Relaxed crystal structures

LaMg2GaO5 (I4/mcm), relaxed in r2SCAN:
{"group": "I4/mcm", "cell": {"a": 5.484, "c": 13.843}, "sites": [["La", "4d", 0, 0.5, 0], ["Mg", "8f", 0, 0, 0.1399], ["Ga", "4b", 0, 0.5, 0.25], ["O", "4c", 0, 0, 0], ["O", "16l", 0.1758, 0.6758, 0.156]]}

LaMg2GaO5 (Cmcm), relaxed in r2SCAN:
{"group": "Cmcm", "cell": {"a": 3.157, "b": 9.926, "c": 12.839}, "sites": [["La", "4c", 0, 0.5301, 0.25], ["Mg", "8f", 0, 0.2713, 0.1013], ["Ga", "4a", 0, 0, 0], ["O", "4c", 0, 0.2024, 0.25], ["O", "8f", 0, 0.3662, 0.5485], ["O", "8f", 0, 0.0894, 0.6285]]}

LaMg2GaO5 (Cmcm), relaxed in r2SCAN:
{"group": "Cmcm", "cell": {"a": 4.138, "b": 24.137, "c": 4.163}, "sites": [["La", "4c", 0, 0.3026, 0.25], ["Mg", "4c", 0, 0.9506, 0.25], ["Mg", "4c", 0, 0.1295, 0.25], ["Ga", "4c", 0, 0.5468, 0.25], ["O", "4c", 0, 0.0431, 0.25], ["O", "4c", 0, 0.4662, 0.25], ["O", "4c", 0, 0.8671, 0.25], ["O", "4c", 0, 0.6232, 0.25], ["O", "4c", 0, 0.744, 0.25]]}

LaMg2GaO5 (Pmc21), relaxed in r2SCAN:
{"group": "Pmc2_1", "cell": {"a": 4.044, "b": 33.657, "c": 5.816}, "sites": [["La", "2b", 0.5, 0.0378, -0.0752], ["La", "2b", 0.5, 0.1202, 0.4273], ["La", "2b", 0.5, 0.1934, -0.0875], ["La", "2b", 0.5, 0.2858, 0.51], ["Ga", "2a", 0, 0.0398, 0.4533], ["Ga", "2a", 0, 0.1176, -0.0433], ["Ga", "2a", 0, 0.1987, 0.4504], ["Ga", "2a", 0, 0.2688, -0.0062], ["Mg", "2b", 0.5, 0.3292, 1.0217], ["Mg", "2a", 0, 0.3644, 0.3004], ["Mg", "2a", 0, 0.3658, 0.7755], ["Mg", "2b", 0.5, 0.4094, 0.5349], ["Mg", "2b", 0.5, 0.4116, 1.036], ["Mg", "2a", 0, 0.4551, 0.2859], ["Mg", "2a", 0, 0.4552, 0.786], ["Mg", "2b", 0.5, 0.4997, 0.5359], ["O", "2b", 0.5, 0.0396, 0.4703], ["O", "2b", 0.5, 0.1171, 0.9732], ["O", "2b", 0.5, 0.195, 0.4793], ["O", "2b", 0.5, 0.2714, 0.9502], ["O", "2a", 0, 0.0072, 0.1614], ["O", "2a", 0, 0.0708, 0.7645], ["O", "2a", 0, 0.0874, 0.2669], ["O", "2a", 0, 0.1515, 0.6712], ["O", "2a", 0, 0.1657, 0.1605], ["O", "2a", 0, 0.2304, 0.7589], ["O", "2a", 0, 0.2471, 0.2859], ["O", "2a", 0, 0.3232, 1.0394], ["O", "2a", 0, 0.3186, 0.5502], ["O", "2b", 0.5, 0.3641, 0.2864], ["O", "2b", 0.5, 0.3678, 0.7859], ["O", "2a", 0, 0.4102, 0.5344], ["O", "2a", 0, 0.4103, 1.0378], ["O", "2b", 0.5, 0.455, 0.2867], ["O", "2b", 0.5, 0.4555, 0.7854], ["O", "2a", 0, 0.4999, 0.536]]}

LaMg2GaO5 (P21/c), relaxed in r2SCAN:
{"group": "P2_1/c", "cell": {"a": 5.218, "b": 12.832, "c": 6.234, "beta": 107.11}, "sites": [["La", "4e", 0.0424, 0.2502, 0.2613], ["Mg", "2a", 0, 0, 0], ["Mg", "2c", 0, 0, 0.5], ["Mg", "4e", 0.539, 0.1018, 0.6346], ["Ga", "4e", 0.5385, 0.1017, 0.137], ["O", "4e", 0.4012, 0.2437, 0.1003], ["O", "4e", 0.7127, 0.9522, 0.1717], ["O", "4e", 0.7138, 0.9473, 0.6877], ["O", "4e", 0.1985, 0.866, 0.0407], ["O", "4e", 0.1928, 0.8677, 0.5546]]}

LaMg2ScO5 (P21/c), relaxed in r2SCAN:
{"group": "P2_1/c", "cell": {"a": 5.34, "b": 13.014, "c": 6.328, "beta": 107.1}, "sites": [["La", "4e", 0.0451, 0.2539, 0.2616], ["Mg", "2a", 0, 0, 0], ["Mg", "2c", 0, 0, 0.5], ["Mg", "4e", 0.539, 0.1012, 0.6331], ["Sc", "4e", 0.5367, 0.1037, 0.1386], ["O", "4e", 0.3923, 0.2502, 0.0985], ["O", "4e", 0.7196, 0.949, 0.1759], ["O", "4e", 0.7175, 0.9501, 0.6827], ["O", "4e", 0.1883, 0.865, 0.0425], ["O", "4e", 0.1875, 0.866, 0.55]]}

LaMg2GaO5 (P1), relaxed in r2SCAN:
{"group": "P1", "cell": {"a": 5.673, "b": 5.691, "c": 24.903, "alpha": 89.66, "beta": 83.51, "gamma": 90.2}, "sites": [["La", "1a", 0.975, 0.018, 0.076], ["La", "1a", 0.4699, 0.5076, 0.0766], ["La", "1a", 0.9016, 0.9646, 0.2326], ["La", "1a", 0.3852, 0.4629, 0.2325], ["La", "1a", 0.8105, 1.0321, 0.3861], ["La", "1a", 0.3164, 0.5279, 0.3857], ["La", "1a", 0.7274, 0.9433, 0.5349], ["La", "1a", 0.2621, 0.4476, 0.5346], ["Ga", "1a", 0.5006, 0.0071, 0.0084], ["Ga", "1a", 0.0104, 0.5132, 0.0085], ["Ga", "1a", 0.4383, 0.9939, 0.158], ["Ga", "1a", 0.9248, 0.4943, 0.1582], ["Ga", "1a", 0.3534, 0.9953, 0.3108], ["Ga", "1a", 0.8545, 0.4978, 0.3112], ["Ga", "1a", 0.2696, 0.988, 0.4664], ["Ga", "1a", 0.299, 0.262, 0.9214], ["Mg", "1a", 0.783, 0.4873, 0.4662], ["Mg", "1a", 0.2, 0.0137, 0.6319], ["Mg", "1a", 0.6835, 0.021, 0.6611], ["Mg", "1a", 0.1728, 0.5201, 0.6611], ["Mg", "1a", 0.6854, 0.515, 0.6319], ["Mg", "1a", 0.3889, 0.2668, 0.7388], ["Mg", "1a", 0.8863, 0.2667, 0.7459], ["Mg", "1a", 0.3887, 0.7668, 0.7411], ["Mg", "1a", 0.8866, 0.7667, 0.7436], ["Mg", "1a", 0.0936, 0.0135, 0.8312], ["Mg", "1a", 0.5943, 0.0132, 0.8307], ["Mg", "1a", 0.0934, 0.5155, 0.8307], ["Mg", "1a", 0.5936, 0.515, 0.8312], ["Mg", "1a", 0.7973, 0.2617, 0.9243], ["Mg", "1a", 0.298, 0.7619, 0.9224], ["Mg", "1a", 0.7976, 0.7615, 0.9235], ["O", "1a", 0.7555, 0.2579, 0.0098], ["O", "1a", 0.7529, 0.757, 0.01], ["O", "1a", 0.2528, 0.7618, 1.0049], ["O", "1a", 0.2635, 0.2615, 0.9989], ["O", "1a", 0.0302, 0.4749, 0.0827], ["O", "1a", 0.4079, 1.0185, 0.0828], ["O", "1a", 0.6506, 0.2873, 0.1476], ["O", "1a", 0.7231, 0.7845, 0.1439], ["O", "1a", 0.2095, 0.7164, 0.167], ["O", "1a", 0.1428, 0.2177, 0.1703], ["O", "1a", 0.8174, 0.5187, 0.2349], ["O", "1a", 0.47, 1.0083, 0.2344], ["O", "1a", 0.5679, 0.2734, 0.3234], ["O", "1a", 0.6234, 0.7746, 0.3246], ["O", "1a", 0.1394, 0.7169, 0.299], ["O", "1a", 0.0839, 0.2143, 0.2984], ["O", "1a", 0.8917, 0.4713, 0.3866], ["O", "1a", 0.2379, 0.9753, 0.3885], ["O", "1a", 0.481, 0.2795, 0.4577], ["O", "1a", 0.5642, 0.7917, 0.4578], ["O", "1a", 0.0686, 0.7035, 0.4793], ["O", "1a", -0.0166, 0.1905, 0.4792], ["O", "1a", 0.6651, 0.5264, 0.5502], ["O", "1a", 0.3022, 1.0181, 0.5492], ["O", "1a", 0.4304, 0.2686, 0.6529], ["O", "1a", 0.9411, 0.2688, 0.6417], ["O", "1a", 0.4338, 0.7691, 0.653], ["O", "1a", 0.9332, 0.7691, 0.6454], ["O", "1a", 0.1351, 0.0173, 0.746], ["O", "1a", 0.6399, 0.018, 0.7424], ["O", "1a", 0.1354, 0.5163, 0.7423], ["O", "1a", 0.6366, 0.5152, 0.7459], ["O", "1a", 0.3416, 0.2642, 0.8352], ["O", "1a", 0.8437, 0.2643, 0.8311], ["O", "1a", 0.3435, 0.7643, 0.8314], ["O", "1a", 0.8429, 0.7643, 0.8325], ["O", "1a", 0.0588, 0.0198, 0.9138], ["O", "1a", 0.5486, 0.0123, 0.9235], ["O", "1a", 0.0469, 0.5106, 0.9235], ["O", "1a", 0.5463, 0.5046, 0.9138]]}

LaMg2GaO5 (P-1), relaxed in r2SCAN:
{"group": "P-1", "cell": {"a": 5.737, "b": 5.726, "c": 24.354, "alpha": 86.62, "beta": 93.32, "gamma": 90.19}, "sites": [["La", "2i", 0.948, 0.8144, 0.2933], ["La", "2i", 0.4401, 0.2952, 0.2934], ["La", "2i", -0.0271, 0.7475, 0.4428], ["La", "2i", 0.503, 0.2774, 0.4426], ["Ga", "2i", 0.1586, 0.091, 0.1353], ["Ga", "2i", 0.4243, 0.8192, 0.2249], ["Ga", "2i", 0.9353, 0.3202, 0.2249], ["Ga", "2i", 0.468, 0.7841, 0.378], ["Mg", "2i", 0.9719, 0.2761, 0.3778], ["Mg", "2i", 0.659, 0.0902, 0.1392], ["Mg", "2i", 0.1591, 0.5907, 0.1378], ["Mg", "2i", 0.6588, 0.5904, 0.1389], ["Mg", "2i", 0.3876, 0.3649, 0.0446], ["Mg", "2i", 0.8837, 0.3656, 0.0435], ["Mg", "2i", 0.3878, 0.8626, 0.0437], ["Mg", "2i", 0.8845, 0.8627, 0.0453], ["O", "2i", 0.1359, 0.113, 0.0471], ["O", "2i", 0.6365, 0.1138, 0.0434], ["O", "2i", 0.135, 0.6144, 0.0439], ["O", "2i", 0.6367, 0.614, 0.045], ["O", "2i", 0.3995, 0.3356, 0.1276], ["O", "2i", 0.908, 0.3408, 0.1377], ["O", "2i", 0.4094, 0.8407, 0.1367], ["O", "2i", 0.9131, 0.8507, 0.128], ["O", "2i", 0.6788, 0.0682, 0.2247], ["O", "2i", 0.6797, 0.5694, 0.2264], ["O", "2i", 0.1805, 0.5704, 0.2223], ["O", "2i", 0.1788, 0.0707, 0.2128], ["O", "2i", 0.0097, 0.2533, 0.2985], ["O", "2i", 0.3854, 0.8467, 0.2996], ["O", "2i", 0.7116, 0.0263, 0.3731], ["O", "2i", 0.7089, 0.5409, 0.3632], ["O", "2i", 0.2287, 0.5331, 0.3817], ["O", "2i", 0.23, 0.0198, 0.3937], ["O", "2i", 0.9259, 0.2905, 0.4633], ["O", "2i", 0.5517, 0.7305, 0.462]]}

LaMg2GaO5 (P-1), relaxed in r2SCAN:
{"group": "P-1", "cell": {"a": 5.394, "b": 5.865, "c": 13.785, "alpha": 78.78, "beta": 87.08, "gamma": 89.68}, "sites": [["La", "2i", 0.2589, 1.0435, 0.4059], ["La", "2i", 0.7677, 0.5422, 0.4054], ["Mg", "1a", 0, 0, 0], ["Mg", "1c", 0, 0.5, 0], ["Mg", "2i", 0.5029, 0.2487, 0.0001], ["Mg", "2i", 0.6827, 0.411, 0.1848], ["Mg", "2i", 0.1706, 0.1679, 0.1782], ["Ga", "2i", 0.6866, 0.9145, 0.1875], ["Ga", "2i", 0.1926, 0.6574, 0.1939], ["O", "2i", 0.3192, 0.9495, 0.0884], ["O", "2i", 0.3178, 0.4677, 0.087], ["O", "2i", 0.8303, 0.2041, 0.0894], ["O", "2i", 0.8132, 0.7179, 0.0874], ["O", "2i", 0.9939, 0.8707, 0.2564], ["O", "2i", 1.0099, 0.3895, 0.2598], ["O", "2i", 0.5003, 0.1229, 0.2502], ["O", "2i", 0.5014, 0.6405, 0.2557], ["O", "2i", 0.501, 0.2489, 0.4984], ["O", "2i", 0.0005, 0.2506, 0.5019]]}

LaMg2GaO5 (P-1), relaxed in r2SCAN:
{"group": "P-1", "cell": {"a": 5.436, "b": 5.899, "c": 13.549, "alpha": 90.53, "beta": 86.95, "gamma": 89.27}, "sites": [["La", "2i", 0.2663, 0.9978, 0.4076], ["La", "2i", 0.7601, 0.4979, 0.4056], ["Mg", "1a", 0, 0, 0], ["Mg", "1c", 0, 0.5, 0], ["Ga", "2i", 0.5046, 0.2435, -0.0003], ["Mg", "2i", 0.6768, 0.4839, 0.1802], ["Mg", "2i", 0.1887, 0.2413, 0.1899], ["Ga", "2i", 0.6953, 0.9752, 0.2064], ["Mg", "2i", 0.1916, 0.7307, 0.1937], ["O", "2i", 0.3285, 1.0002, 0.0817], ["O", "2i", 0.341, 0.4951, 0.0836], ["O", "2i", 0.8113, 0.2534, 0.0761], ["O", "2i", 0.7943, 0.7604, 0.0855], ["O", "2i", 1.0053, 0.9893, 0.2553], ["O", "2i", 0.9922, 0.4891, 0.2502], ["O", "2i", 0.5117, 0.2247, 0.2568], ["O", "2i", 0.5077, 0.7406, 0.2637], ["O", "2i", 0.5008, 0.2475, 0.4982], ["O", "2i", 0.0003, 0.2509, 0.5019]]}

LaMg2GaO5 (C2/m), relaxed in r2SCAN:
{"group": "C2/m", "cell": {"a": 27.112, "b": 5.849, "c": 5.409, "beta": 92.48}, "sites": [["La", "4i", 0.0471, 0, 0.2524], ["La", "4i", 0.453, 0, 0.2315], ["Mg", "4e", 0.25, 0.25, 0], ["Mg", "4i", 0.1618, 0, 0.1768], ["Mg", "4i", 0.2506, 0, 0.5004], ["Mg", "4i", 0.3437, 0, 0.8112], ["Ga", "8j", 0.1544, 0.2477, 0.6994], ["O", "4g", 0, 0.2491, 0], ["O", "4h", 0, 0.2476, 0.5], ["O", "4i", 0.1262, 0, 0.5091], ["O", "4i", 0.2036, 0, 0.8287], ["O", "4i", 0.2964, 0, 0.1782], ["O", "4i", 0.3763, 0, 0.4792], ["O", "8j", 0.119, 0.2489, 0.9953], ["O", "8j", 0.2084, 0.251, 0.317]]}

LaMg2GaO5 (P-1), relaxed in r2SCAN:
{"group": "P-1", "cell": {"a": 5.322, "b": 5.889, "c": 27.143, "alpha": 95.8, "beta": 88.48, "gamma": 90.19}, "sites": [["La", "2i", 0.9431, 0.1524, 0.2926], ["La", "2i", 0.4137, 0.6506, 0.2923], ["La", "2i", 0.4309, 0.1951, 0.3874], ["La", "2i", 0.8988, 0.6954, 0.3867], ["Mg", "1a", 0, 0, 0], ["Mg", "1c", 0, 0.5, 0], ["Mg", "2i", 0.4996, 0.2501, 0], ["Mg", "2i", 0.6603, 0.0417, 0.0899], ["Mg", "2i", 0.6627, 0.5429, 0.0897], ["Mg", "2i", 0.162, 0.2892, 0.0896], ["Mg", "2i", 0.1619, 0.7942, 0.0894], ["Mg", "2i", 0.3338, 0.5842, 0.1785], ["Mg", "2i", 0.8426, 0.3404, 0.1822], ["Ga", "2i", 0.3503, 0.0923, 0.1863], ["Ga", "2i", 0.8448, 0.834, 0.1835], ["Ga", "1b", 0, 0, 0.5], ["Ga", "1g", 0, 0.5, 0.5], ["Ga", "2i", 0.5051, 0.2526, 0.5053], ["O", "2i", 0.3288, 0.0206, 0.0443], ["O", "2i", 0.3314, 0.5211, 0.045], ["O", "2i", 0.8311, 0.2716, 0.0453], ["O", "2i", 0.83, 0.7705, 0.0446], ["O", "2i", 0.9855, 0.056, 0.1342], ["O", "2i", 0.9915, 0.5684, 0.1339], ["O", "2i", 0.4837, 0.3052, 0.1337], ["O", "2i", 0.4867, 0.8199, 0.1335], ["O", "2i", 0.6672, 0.0938, 0.2169], ["O", "2i", 0.6657, 0.6129, 0.2154], ["O", "2i", 0.176, 0.3465, 0.2201], ["O", "2i", 0.161, 0.8629, 0.218], ["O", "2i", 0.1703, 0.4251, 0.3437], ["O", "2i", 0.6709, 0.4217, 0.336], ["O", "2i", 0.1701, -0.074, 0.3427], ["O", "2i", 0.6707, -0.0799, 0.3367], ["O", "2i", 0.6649, 0.478, 0.4595], ["O", "2i", 0.6651, 0.9836, 0.4595], ["O", "2i", 0.1724, 0.2337, 0.4648], ["O", "2i", 0.1685, 0.7324, 0.4618]]}

LaMg2GaO5 (P-1), relaxed in r2SCAN:
{"group": "P-1", "cell": {"a": 5.326, "b": 5.921, "c": 27.378, "alpha": 98.49, "beta": 94.73, "gamma": 89.83}, "sites": [["La", "2i", 0.7209, 0.4121, 0.2473], ["La", "2i", 0.2482, 0.9082, 0.2477], ["La", "2i", 0.2587, 0.4709, 0.3416], ["La", "2i", 0.7857, 0.9778, 0.3421], ["Mg", "2i", 0.3556, 0.0277, 0.0446], ["Mg", "2i", 0.3565, 0.5333, 0.0448], ["Mg", "2i", 0.8573, 0.2796, 0.0449], ["Mg", "2i", 0.8543, 0.7808, 0.045], ["Mg", "2i", 0.0866, 0.5881, 0.1374], ["Mg", "2i", 0.5753, 0.34, 0.1336], ["Mg", "2i", 0.8991, 0.0972, 0.4565], ["Mg", "2i", 0.3926, 0.3412, 0.4544], ["Ga", "2i", 0.0884, 0.0957, 0.1385], ["Ga", "2i", 0.596, 0.8412, 0.1414], ["Ga", "2i", 0.8991, 0.5701, 0.4475], ["Ga", "2i", 0.3978, 0.8602, 0.4484], ["O", "1a", 0, 0, 0], ["O", "1c", 0, 0.5, 0], ["O", "2i", 0.5029, 0.2509, 0.0008], ["O", "2i", 0.7058, 0.0525, 0.0888], ["O", "2i", 0.7024, 0.5679, 0.0889], ["O", "2i", 0.2096, 0.3049, 0.089], ["O", "2i", 0.2046, 0.8171, 0.0892], ["O", "2i", 0.4243, 0.1064, 0.1729], ["O", "2i", 0.4415, 0.626, 0.1752], ["O", "2i", 0.9283, 0.3533, 0.1704], ["O", "2i", 0.9306, 0.8743, 0.1719], ["O", "2i", 1.0033, 0.6865, 0.2918], ["O", "2i", 0.5058, 0.6976, 0.2985], ["O", "2i", 1.0008, 0.1895, 0.2913], ["O", "2i", 0.5032, 0.1958, 0.297], ["O", "2i", 0.5525, 0.586, 0.4209], ["O", "2i", 0.5535, 0.0712, 0.4161], ["O", "2i", 0.0431, 0.311, 0.4122], ["O", "2i", 0.0544, 0.8025, 0.4172], ["O", "2i", 0.2255, 0.6066, 0.5005], ["O", "2i", 0.2635, 0.1034, 0.4975]]}

LaGaO3 (P21/m), relaxed in r2SCAN:
{"group": "P2_1/m", "cell": {"a": 5.299, "b": 5.853, "c": 9.325, "beta": 104.71}, "sites": [["La", "2e", 0.2401, 0.25, 0.6561], ["La", "2e", 0.2843, 0.25, 0.3335], ["Ga", "2a", 0, 0, 0], ["Ga", "2e", 0.5125, 0.25, 0.0111], ["O", "2c", 0, 0, 0.5], ["O", "2d", 0.5, 0, 0.5], ["O", "2e", 0.1179, 0.25, 0.8912], ["O", "2e", 0.8877, 0.25, 0.1142], ["O", "4f", 0.3933, 0.5001, 0.1202]]}

LaGaO3 (P21/m), relaxed in r2SCAN:
{"group": "P2_1/m", "cell": {"a": 5.416, "b": 5.834, "c": 8.699, "beta": 82.43}, "sites": [["La", "2e", 0.5157, 0.25, 0.3512], ["La", "2e", 0.0465, 0.75, 0.3538], ["Ga", "2a", 0, 0, 0], ["Ga", "2e", 0.4937, 0.25, 0.9824], ["O", "4f", 0.318, 0.0029, 0.1264], ["O", "2e", 0.8138, 0.25, 0.1101], ["O", "2e", 0.8135, 0.75, 0.12], ["O", "4f", 0.2478, -0.0004, 0.5102]]}

LaMg2GaO5 (P-1), relaxed in r2SCAN+rVV10:
{"group": "P-1", "cell": {"a": 5.302, "b": 5.878, "c": 27.061, "alpha": 95.8, "beta": 88.63, "gamma": 90.18}, "sites": [["La", "2i", 0.9416, 0.1524, 0.2927], ["La", "2i", 0.4102, 0.6505, 0.2922], ["La", "2i", 0.4307, 0.1949, 0.3876], ["La", "2i", 0.8967, 0.6954, 0.3869], ["Mg", "1a", 0, 0, 0], ["Mg", "1c", 0, 0.5, 0], ["Mg", "2i", 0.4996, 0.25, 0], ["Mg", "2i", 0.6605, 0.0417, 0.0899], ["Mg", "2i", 0.6628, 0.5427, 0.0898], ["Mg", "2i", 0.162, 0.2893, 0.0897], ["Mg", "2i", 0.1621, 0.794, 0.0895], ["Mg", "2i", 0.3327, 0.5839, 0.1786], ["Mg", "2i", 0.8409, 0.3402, 0.1823], ["Ga", "2i", 0.3477, 0.0922, 0.1864], ["Ga", "2i", 0.8427, 0.8335, 0.1836], ["Ga", "1b", 0, 0, 0.5], ["Ga", "1g", 0, 0.5, 0.5], ["Ga", "2i", 0.5049, 0.2527, 0.5054], ["O", "2i", 0.329, 0.0206, 0.0443], ["O", "2i", 0.3314, 0.521, 0.0451], ["O", "2i", 0.8312, 0.2715, 0.0453], ["O", "2i", 0.8303, 0.7706, 0.0447], ["O", "2i", 0.9874, 0.0563, 0.1344], ["O", "2i", 0.9915, 0.5682, 0.1339], ["O", "2i", 0.4844, 0.3053, 0.1338], ["O", "2i", 0.488, 0.8194, 0.1337], ["O", "2i", 0.6657, 0.0935, 0.217], ["O", "2i", 0.665, 0.6122, 0.2157], ["O", "2i", 0.1749, 0.3471, 0.2204], ["O", "2i", 0.1602, 0.8622, 0.2183], ["O", "2i", 0.1685, 0.4253, 0.3441], ["O", "2i", 0.6691, 0.4214, 0.3357], ["O", "2i", 0.1684, 0.9261, 0.343], ["O", "2i", 0.6689, 0.9199, 0.3364], ["O", "2i", 0.6649, 0.4776, 0.4594], ["O", "2i", 0.6652, 0.9839, 0.4594], ["O", "2i", 0.1719, 0.2338, 0.4648], ["O", "2i", 0.169, 0.7323, 0.4616]]}

LaMg2GaO5 (P-1), relaxed in r2SCAN:
{"group": "P-1", "cell": {"a": 5.802, "b": 5.81, "c": 12.273, "alpha": 83.31, "beta": 83.3, "gamma": 90.05}, "sites": [["La", "2i", 0.2101, 0.4794, 0.1187], ["La", "2i", 0.2743, 0.0498, 0.8799], ["Mg", "2i", 0.1021, 0.8526, 0.5983], ["Mg", "2i", 0.3134, 0.5625, 0.7675], ["Mg", "2i", 0.3996, 0.6494, 0.4058], ["Mg", "2i", 0.401, 0.146, 0.405], ["Ga", "2i", 0.1064, 0.3504, 0.5909], ["Ga", "2i", 0.1966, 0.9421, 0.2306], ["O", "2i", 0.0526, 0.8174, 0.768], ["O", "2i", 0.057, 0.3093, 0.75], ["O", "2i", 0.1362, 0.3975, 0.4272], ["O", "2i", 0.1459, 0.8973, 0.4048], ["O", "2i", 0.2179, 0.939, 0.0721], ["O", "2i", 0.2494, 0.4649, 0.9306], ["O", "2i", 0.3486, 0.6009, 0.5924], ["O", "2i", 0.3492, 0.1121, 0.5753], ["O", "2i", 0.4327, 0.6943, 0.2388], ["O", "2i", 0.4356, 0.1841, 0.2315]]}

LaMg2GaO5 (P1), relaxed in r2SCAN:
{"group": "P1", "cell": {"a": 5.737, "b": 5.738, "c": 24.265, "alpha": 86.74, "beta": 86.68, "gamma": 90.06}, "sites": [["La", "1a", 0.982, 0.995, 0.069], ["La", "1a", 0.4677, 0.4795, 0.0707], ["La", "1a", 0.9259, 0.9247, 0.2292], ["La", "1a", 0.4325, 0.4353, 0.2277], ["La", "1a", 0.9133, 0.9255, 0.3754], ["La", "1a", 0.3773, 0.3903, 0.376], ["La", "1a", 0.853, 0.3796, 0.4929], ["La", "1a", 0.3707, 0.8621, 0.4932], ["Ga", "1a", 0.4898, 0.0018, 0.0011], ["Ga", "1a", -0.0091, 0.5027, 0.0012], ["Ga", "1a", 0.4551, 0.9566, 0.1529], ["Ga", "1a", 0.9465, 0.4633, 0.1532], ["Ga", "1a", 0.4177, 0.9166, 0.3096], ["Ga", "1a", 0.8468, 0.8567, 0.5507], ["Ga", "1a", 0.0797, 0.0899, 0.6377], ["Ga", "1a", 0.2621, 0.274, 0.9124], ["Mg", "1a", 0.9061, 0.4262, 0.3097], ["Mg", "1a", 0.3527, 0.3623, 0.5521], ["Mg", "1a", 0.5791, 0.0891, 0.6385], ["Mg", "1a", 0.0789, 0.5894, 0.6385], ["Mg", "1a", 0.5785, 0.5889, 0.6405], ["Mg", "1a", 0.306, 0.3168, 0.7311], ["Mg", "1a", 0.8066, 0.3162, 0.7321], ["Mg", "1a", 0.3054, 0.8173, 0.7321], ["Mg", "1a", 0.8063, 0.817, 0.7323], ["Mg", "1a", 0.0332, 0.0445, 0.8215], ["Mg", "1a", 0.5358, 0.0443, 0.8199], ["Mg", "1a", 0.033, 0.5469, 0.82], ["Mg", "1a", 0.5351, 0.5462, 0.8212], ["Mg", "1a", 0.7613, 0.2727, 0.9148], ["Mg", "1a", 0.261, 0.7729, 0.9145], ["Mg", "1a", 0.7608, 0.7722, 0.9148], ["O", "1a", 0.2458, 0.2582, 0.9907], ["O", "1a", 0.7365, 0.7483, 0.0022], ["O", "1a", 0.7423, 0.2489, 0.0005], ["O", "1a", 0.2361, 0.7541, 0.9999], ["O", "1a", 0.019, 0.4327, 0.0766], ["O", "1a", 0.4171, 0.0265, 0.0762], ["O", "1a", 0.1612, 0.169, 0.167], ["O", "1a", 0.7452, 0.759, 0.1353], ["O", "1a", 0.6566, 0.2554, 0.151], ["O", "1a", 0.2458, 0.6682, 0.1533], ["O", "1a", 0.8751, 0.4991, 0.2287], ["O", "1a", 0.4938, 0.8908, 0.23], ["O", "1a", 0.1757, 0.1705, 0.2985], ["O", "1a", 0.6497, 0.6728, 0.3265], ["O", "1a", 0.6598, 0.1622, 0.3115], ["O", "1a", 0.164, 0.6826, 0.3098], ["O", "1a", 0.9407, 0.3527, 0.398], ["O", "1a", 0.344, 0.9442, 0.3971], ["O", "1a", 0.8499, 0.861, 0.4711], ["O", "1a", 0.4089, 0.417, 0.4699], ["O", "1a", 0.0936, 0.1031, 0.5556], ["O", "1a", 0.6053, 0.1023, 0.5533], ["O", "1a", 0.0929, 0.6157, 0.5532], ["O", "1a", 0.605, 0.6156, 0.5578], ["O", "1a", 0.3243, 0.3346, 0.6408], ["O", "1a", 0.8372, 0.3265, 0.6478], ["O", "1a", 0.3161, 0.8475, 0.6479], ["O", "1a", 0.8329, 0.8431, 0.6411], ["O", "1a", 0.0564, 0.0672, 0.7318], ["O", "1a", 0.5554, 0.067, 0.7329], ["O", "1a", 0.0562, 0.5662, 0.7329], ["O", "1a", 0.5562, 0.5669, 0.7304], ["O", "1a", 0.2837, 0.2948, 0.8236], ["O", "1a", 0.7841, 0.2954, 0.8209], ["O", "1a", 0.2843, 0.7953, 0.821], ["O", "1a", 0.7839, 0.7951, 0.822], ["O", "1a", 0.0217, 0.0335, 0.9048], ["O", "1a", 0.5115, 0.0226, 0.9145], ["O", "1a", 0.0109, 0.5229, 0.9143], ["O", "1a", 0.506, 0.5175, 0.9046]]}
